Relaxed point defects in Ba2GaSbO6 (Fm-3m)

Each is one defect in a periodic cell, named by the atoms that it adds and removes. Nearby atoms may have rearranged, and its site needn't be the most stable one. Unless it was free, the lattice is the bulk crystal's, which may come from another functional.

Sb in place of one O atom (Ba12Ga6O35Sb7, charge +3), loosely relaxed in r2SCAN:
60
Lattice="8.0594 -4.0297 4.0297 8.0594 4.0297 -4.0297 4.0297 8.0594 4.0297" pbc="T T T"
Ba 6.07 2.02 -1.96
O 8.216 4.126 -1.922
Ba 10.258 6.341 -1.698
O 6.102 0.024 0.012
O 13.998 -0.001 0.023
O 4.069 2.047 0.041
O 12.102 1.966 -0.021
O 8.106 2.067 0.001
Ga 12.12 3.987 -0.003
O 14.157 3.957 -0.035
O 6.144 4.07 -0.023
O 10.123 4.069 0.041
Sb 4.168 0.073 0.061
Sb 8.144 4.061 0.093
O 12.163 6.042 0.059
O 8.116 6.079 0.055
Sb 12.172 8.005 0.07
O 10.114 8.126 0.098
O 12.164 9.932 0.074
Sb 1.146 0.455 0.435
Ba 6.093 6.001 1.948
O 4.037 0.043 2.032
O 8.081 -0.031 2
O 12.108 -0.037 1.979
Ba 10.097 2.003 1.996
Ba 14.124 2.005 2.013
Ba 6.107 2.052 2.031
O 12.12 4.001 1.957
O 16.138 4.001 1.976
Ba 14.12 5.992 2
O 16.159 8.024 2.016
O 4.082 4.083 2.066
O 8.078 4.064 2.058
Ba 10.09 6.063 2.067
O 7.952 8.122 2.129
O 12.136 8.054 2.05
Ba 14.181 9.951 2.129
Sb 12.085 4.001 3.899
O 8.156 -1.961 4.026
Sb 8.077 0.027 3.984
O 10.082 -0.026 4.011
Ga 12.116 0.012 3.991
O 8.062 1.994 3.991
O 12.086 1.993 3.986
Ga 8.071 4.036 4.038
O 10.067 4.022 4.001
O 14.099 4.009 4
Ga 16.085 4.047 4.048
O 12.097 6.002 3.999
O 16.141 6.029 3.999
Ga 12.109 8.04 4.026
O 14.107 8.03 4.017
Sb 16.075 8.029 4.016
O 6.096 4.026 4.064
O 7.968 6.169 4.081
Ba 9.911 1.841 5.826
O 12.088 3.992 5.845
Ba 14.146 6.116 5.896
Ba 10.076 6.058 6.004
Ga 11.485 3.402 7.44

Sb in place of one O atom (Ba12Ga6O35Sb7, charge +5), loosely relaxed in r2SCAN:
60
Lattice="8.0594 -4.0297 4.0297 8.0594 4.0297 -4.0297 4.0297 8.0594 4.0297" pbc="T T T"
O 8.289 4.035 -2.519
Ba 10.127 6.142 -1.972
Ba 10.209 1.781 -1.768
O 6.204 3.988 -0.16
O 8.119 2.027 -0.097
O 10.112 3.987 -0.104
O 8.124 5.961 -0.111
Ga 15.342 0.77 0.041
O 3.947 1.919 -0.05
O 12.163 1.969 0.048
Ga 12.135 4.005 -0.007
O 14.118 3.989 -0.016
O 12.134 5.973 -0.042
Sb 12.173 7.926 -0.004
O 10.164 8.055 -0.009
O 12.194 9.917 -0.015
O 10.055 -0.034 0.077
Sb 12.014 -0.038 0.073
Sb 8.173 3.976 0.057
Ba 6.182 5.779 1.719
O 3.953 -0.049 1.886
Ba 10.084 -1.935 1.981
O 8.041 0.065 2.027
Ba 6.079 2.01 1.991
O 4.107 3.986 1.974
O 8.151 3.991 2.015
O 12.068 4.042 2.003
O 16.089 4.068 2.035
Ba 10.12 6.021 1.959
Ba 14.125 6.027 2.032
O 7.986 7.985 2.021
O 12.148 7.984 2
Ba 10.126 10.027 1.999
O 12.086 0.019 2.073
Ba 10.085 2.015 2.069
O 16.132 8.042 2.091
Ba 14.004 2.144 2.174
O 8.216 -1.792 4.04
Ga 11.984 -0.037 4.019
Sb 8.051 0.143 4.037
O 6.085 4.014 4
Sb 12.079 4.054 3.953
Ga 16.161 4.088 4.004
O 8.001 6.06 3.996
Sb 5.312 7.392 3.987
Sb 8.255 8.04 3.965
O 10.168 8.043 3.983
Ga 12.122 8.037 4.047
O 10.049 0.067 4.058
O 8.067 2.077 4.054
O 12.091 2.078 4.109
Ga 8.054 4.016 4.077
O 14.043 4.006 4.117
O 12.083 5.998 4.132
O 16.087 6.036 4.094
O 17.96 7.857 4.108
O 10.129 4.058 4.163
Ba 9.975 6.148 5.917
Ba 10.087 1.994 6.072
O 12.229 4.06 6.553

Sb in place of one O atom (Ba12Ga6O35Sb7, charge -1), loosely relaxed in r2SCAN:
60
Lattice="8.0594 -4.0297 4.0297 8.0594 4.0297 -4.0297 4.0297 8.0594 4.0297" pbc="T T T"
Ba 6.058 2.027 -1.983
Ba 10.115 1.909 -1.902
O 7.915 4.011 -1.906
Ba 10.131 6.362 -1.693
Ga 8.087 0.002 0.002
O 8.073 2.013 0.027
O 12.11 1.966 0
O 4.228 2.074 0.004
Ga 4.067 4.002 -0.001
Sb 8.072 4.031 0.015
O 10.094 4.038 -0.021
Ga 12.12 4.015 -0.04
O 8.084 6.06 0.042
Sb 12.132 8.055 0.049
O 12.078 9.986 0.01
O 6.06 4.087 0.078
O 14.106 4.109 0.055
O 12.112 6.076 0.056
O 10.107 8.169 0.124
Sb 1.744 0.337 0.362
O 8.094 8.077 1.944
O 8.055 0.022 2
O 12.095 -0.016 1.975
Ba 6.06 2.04 2.025
Ba 10.077 2 1.999
Ba 14.137 1.99 2.006
O 8.091 4.016 1.996
O 12.083 4.008 1.967
O 16.121 4.062 2.038
Ba 6.091 6.011 1.974
Ba 10.092 6.02 2.007
Ba 14.109 6.021 2.007
O 16.125 8.024 2.027
O 12.157 8.059 2.037
O 4.241 -0.013 2.068
O 4.048 4.074 2.063
Sb 12.075 3.985 3.939
O 7.885 -1.916 3.982
Sb 8.039 0.003 4.017
O 10.057 -0.025 4.036
O 8.079 2.005 4.021
O 12.079 1.977 3.976
O 6.066 4.029 4.034
Ga 8.083 4.026 4.012
O 10.083 3.972 3.962
O 14.069 4.001 4.012
O 8.154 5.954 4.01
O 12.097 5.997 4.002
O 16.084 6.057 4.005
Sb 8.249 8.035 3.997
O 10.18 8.017 3.977
O 14.095 8.049 4.035
Sb 16.072 8.037 4.018
O 18.027 8.012 4.007
Ga 16.093 4.057 4.063
Ba 10.005 1.935 5.942
O 11.989 3.951 5.886
Ba 14.1 6.135 5.938
Ba 10.077 6.052 6.016
Ga 11.709 3.75 7.732

Sb in place of one O atom (Ba12Ga6O35Sb7, charge +2, atomic moments summing to 0.8 μB), loosely relaxed in r2SCAN:
60
Lattice="8.0594 -4.0297 4.0297 8.0594 4.0297 -4.0297 4.0297 8.0594 4.0297" pbc="T T T"
O 8.14 3.989 -1.929
Ba 10.14 6.185 -1.927
O 8.112 1.975 0.019
O 4.001 2.058 0.005
O 6.14 4.013 -0.026
O 10.12 3.979 0.017
Ga 12.117 4.021 -0.006
O 14.119 4.036 -0.017
O 8.119 5.996 -0.024
O 12.12 6.025 0.007
Sb 12.166 7.984 0.036
O 10.16 8.058 0
O 12.13 9.969 0.011
O 12.176 1.937 0.054
Sb 8.142 3.976 0.06
Ba 6.115 5.937 1.851
O 4.008 -0.006 2.031
O 8.036 -0.006 2.01
O 12.133 -0.043 2.032
Ba 6.052 2.028 1.999
Ba 10.105 1.994 2.047
O 4.091 4.035 2.043
O 8.083 4.007 2.02
O 12.106 4.024 1.969
O 16.143 4.054 2.005
Ba 10.083 6.045 1.988
Ba 14.134 6.005 2.024
O 8.033 8.039 1.958
O 12.136 8.032 2.038
Ba 10.11 10.041 2.036
Ba 14.133 2.024 2.054
O 16.206 7.997 2.081
Ba 14.305 9.727 2.361
Sb 12.082 4.036 3.917
O 10.055 0.034 4.029
Ga 12.088 0.006 4.018
Sb 8.051 0.103 4.012
O 12.119 2.012 3.996
O 8.067 2.051 4.022
Ga 8.083 4.025 4.023
O 10.09 4.028 4.007
O 14.087 4.021 3.988
Ga 16.126 4.029 4.008
O 8.053 6.015 4.016
O 12.063 6.038 4.021
Sb 8.083 8.083 3.991
O 10.052 8.083 3.998
O 8.092 -1.842 4.05
O 6.085 4.021 4.07
O 16.168 6.017 4.062
O 14.142 7.937 4.136
Ga 12.089 8.024 4.051
Sb 16.135 7.985 4.092
O 18.078 7.983 4.102
Sb 5.168 7.544 4.502
O 12.116 4.004 5.863
Ba 9.905 6.219 5.855
Ba 10.101 1.966 6.023
Ba 14.139 6.074 6.002
Ga 11.51 4.635 7.451

Sb in place of one O atom (Ba12Ga6O35Sb7, charge +4, atomic moments summing to 0.8 μB), loosely relaxed in r2SCAN:
60
Lattice="8.0594 -4.0297 4.0297 8.0594 4.0297 -4.0297 4.0297 8.0594 4.0297" pbc="T T T"
Ba 6.076 2.026 -1.953
Ba 10.164 1.888 -1.889
O 8.196 4.113 -1.946
Ba 10.261 6.328 -1.699
O 14.134 3.951 -0.053
Sb 4.21 0.046 0.034
O 6.133 0.033 0.016
O 3.979 2.008 0.041
O 12.102 1.968 -0.013
O 8.112 2.071 0
Ga 12.112 3.989 0.008
O 6.133 4.057 -0.02
O 10.116 4.075 0.022
O 8.119 6.07 0.041
O 12.169 6.051 0.048
O 14.01 0.033 0.069
Sb 8.137 4.055 0.094
Sb 12.185 8.028 0.066
O 10.144 8.149 0.063
O 12.227 10.006 0.084
Sb 1.133 0.44 0.449
Ba 6.109 5.993 1.944
O 3.96 0.037 1.99
O 8.082 -0.042 2.003
O 12.107 -0.029 1.992
Ba 10.096 2.011 1.995
Ba 14.119 2.015 2.028
Ba 6.098 2.053 2.026
O 12.115 4.003 1.975
O 16.124 3.99 1.959
Ba 14.113 6.002 2.001
Ba 10.111 6.055 2.049
O 16.174 8.02 2.023
O 12.134 8.073 2.037
O 4.08 4.098 2.066
O 8.093 4.06 2.062
O 7.968 8.109 2.115
Sb 12.093 4.013 3.929
O 8.144 -2.004 4.028
Sb 8.049 0.009 3.97
O 10.063 -0.039 4.012
Ga 12.116 0.023 3.995
O 8.048 1.986 3.984
O 12.083 2.011 4.018
Ga 8.079 4.033 4.041
O 10.087 4.018 4.04
O 14.102 4.014 4.014
Ga 16.086 4.046 4.043
O 12.097 6.004 4.009
O 16.162 6.03 4.001
Ga 12.13 8.047 4.028
O 14.112 8.027 4.019
Sb 16.079 8.03 4.021
O 6.1 4.046 4.06
O 7.983 6.156 4.068
Ba 9.881 1.821 5.801
O 12.162 4.034 5.917
Ba 14.16 6.126 5.895
Ba 10.075 6.058 6.01
Ga 11.389 3.34 7.375

Sb in place of one Ba atom (Ba11Ga6O36Sb7, charge +1), loosely relaxed in r2SCAN:
60
Lattice="8.0594 -4.0297 4.0297 8.0594 4.0297 -4.0297 4.0297 8.0594 4.0297" pbc="T T T"
O 8.171 4.213 -2.011
Sb 9.365 6.046 -2.011
O 8.169 6.041 -0.183
O 1.994 0.015 0.013
Sb 3.99 0.028 0.036
Sb 12.063 0.007 -0.002
O 14.091 0.018 0.021
O 4.049 2.013 -0.042
O 8.029 2.023 -0.033
O 12.056 2.009 0.001
Ga 3.972 3.992 0.038
Sb 8.048 3.991 0.039
O 10.023 4.021 0.01
O 14.142 3.993 0.037
O 6.079 4.066 -0.038
Ga 12.021 4.068 -0.038
O 12.108 6.04 0.029
O 10.052 8.043 -0.019
Sb 12.049 8.023 -0.028
O 12.059 10.057 0.017
Ba 10.066 -2.011 2.027
O 4.048 -0.03 2.02
O 8.033 -0.031 2.023
O 12.058 -0.009 2.001
Ba 5.968 2.016 2.015
Ba 10.066 2.016 2.014
Ba 13.963 2.015 2.015
O 16.232 3.846 2.014
O 12.057 4.031 2.02
O 4.051 4.074 2.017
O 8.028 4.062 2.007
Ba 6.018 6.042 2.031
Ba 10.062 6.057 2.02
Ba 14.064 6.06 2.011
O 8.032 8.044 2.032
O 12.059 8.052 1.987
O 16.104 8.064 2.035
Ba 10.046 10.058 2.019
Ba 14.092 10.069 2.003
Sb 8.049 0.038 3.992
O 10.03 0.01 4.022
O 12.06 2.03 4.039
O 6.007 4.033 4.031
O 10.057 4.03 4.034
Sb 12.062 4.032 4.023
O 14.091 4.011 4.012
Ga 8.026 4.055 4.046
O 12.074 6.026 4.026
O 8.032 6.073 4.037
O 16.105 6.056 4.006
Ga 12.056 8.044 4.006
O 10.037 8.059 4.029
O 14.087 8.055 4.029
O 8.032 2.008 4.062
Ga 16.094 4.085 4.095
O 8.175 -2.012 4.214
Ba 10.065 2.003 6.041
O 12.074 4.054 6.033
Ba 10.034 6.049 6.031
Ga 12.066 3.966 8.006

Sb in place of one Ga atom (Ba12Ga5O36Sb7, charge +2), loosely relaxed in r2SCAN:
60
Lattice="8.0594 -4.0297 4.0297 8.0594 4.0297 -4.0297 4.0297 8.0594 4.0297" pbc="T T T"
Sb 8.058 4.025 -4.026
Ba 6.018 1.977 -1.973
Ba 10.105 1.975 -1.974
O 8.058 4.026 -2.041
Ba 10.108 6.074 -1.976
O 1.986 -0.002 0.002
Sb 4.059 0 0
O 6.049 0 0.001
Ga 8.059 0.001 0.003
O 10.069 -0.002 0.003
Sb 12.06 0.007 -0.001
O 14.131 -0.002 0.005
O 4.01 1.992 0.002
O 8.058 2.04 -0.009
O 12.106 1.993 0.001
Ga 4.029 4.029 0.002
O 6.068 4.029 -0.013
Sb 8.066 4.028 0.038
O 10.051 4.025 -0.021
Ga 12.089 4.027 -0.002
O 14.127 4.008 -0.003
O 8.063 6.025 -0.018
O 12.094 6.038 -0.002
Sb 12.098 8.023 0.008
Ga 8.061 8.062 0
O 10.1 8.075 0.002
O 12.086 10.101 0.004
Ba 6.015 -1.98 1.986
Ba 10.102 -1.981 1.982
O 4.011 -0.002 1.99
O 8.062 -0.011 2.04
O 12.106 0 1.994
Ba 6.048 2.012 2.019
Ba 10.069 2.021 2.015
Ba 14.073 2.05 2.044
O 4.034 4.049 2.039
O 8.063 4.033 2.024
O 12.085 4.027 2.01
O 16.116 4.012 1.993
Ba 6.082 6.01 1.987
Ba 10.077 6.038 2.016
Ba 14.098 6.046 2.01
O 8.042 8.06 2.037
O 12.087 8.07 1.994
O 16.137 8.059 2.041
O 8.064 -2.049 4.03
Sb 8.052 0.031 4.025
O 10.05 -0.015 4.03
O 8.054 2.019 4.034
Ga 8.061 4.032 4.035
Sb 12.084 4.036 3.998
O 14.081 4.033 4.046
O 6.023 4.051 4.036
O 12.091 6.022 4.043
O 8.042 6.069 4.035
O 16.138 6.071 4.031
O 12.087 2.037 4.05
O 10.099 4.034 4.054
Ba 10.039 1.985 6.009
O 12.091 4.029 6.078
